Relaxed structures from a DFT study of the gas-phase ligand exchange AlCl3 + AlH3 → AlHCl2 + AlH2Cl

They can include metastable forms and fragments. Learned potentials proposed many of the starting structures.

A free molecule (1 Al and 3 Cl atoms, singlet), relaxed in ωB97X-D3(BJ):
4
pbc="F F F"
Al 0 0.001 0
Cl 0.438 -0.708 1.89
Cl -1.771 -0.536 -0.919
Cl 1.333 1.244 -0.972

A free molecule (1 Al and 3 H atoms, singlet), relaxed in ωB97X-D3(BJ):
4
pbc="F F F"
Al 0 0 0
H -1.496 0.427 0.306
H 0.303 -1.41 -0.657
H 1.192 0.984 0.351

A free molecule (1 Al, 2 Cl and 1 H atoms, singlet), relaxed in ωB97X-D3(BJ):
4
pbc="F F F"
Al -0.066 -0.06 -0.116
Cl 0.491 -1.209 1.526
Cl 0.343 1.978 -0.06
H -0.768 -0.709 -1.351

A free molecule (1 Al, 1 Cl and 2 H atoms, singlet), relaxed in ωB97X-D3(BJ):
4
pbc="F F F"
Al 0.007 -0.091 -0.131
Cl -0.081 1.095 1.595
H 0.444 0.61 -1.471
H -0.37 -1.614 0.007

The products' complex (2 Al, 3 Cl and 3 H atoms, singlet), relaxed in ωB97X-D3(BJ):
8
pbc="F F F"
Al 1.405 0.6 -0.249
Cl 0.66 -1.252 0.822
Cl -0.702 1.36 -0.58
Cl 2.175 0.009 -2.101
Al -1.488 -0.572 0.381
H -2.066 -1.485 -0.758
H 2.178 1.533 0.737
H -2.162 -0.192 1.748

An intermediate (2 Al, 3 Cl and 3 H atoms, singlet), relaxed in ωB97X-D3(BJ):
8
pbc="F F F"
Al 1.181 0.233 0.481
Cl 2.818 -0.631 -0.464
Cl -0.276 -1.331 1.151
Cl 1.39 1.721 1.915
Al -1.343 -0.235 -0.576
H 0.081 0.749 -0.691
H -1.367 -1.171 -1.836
H -2.484 0.665 0.02
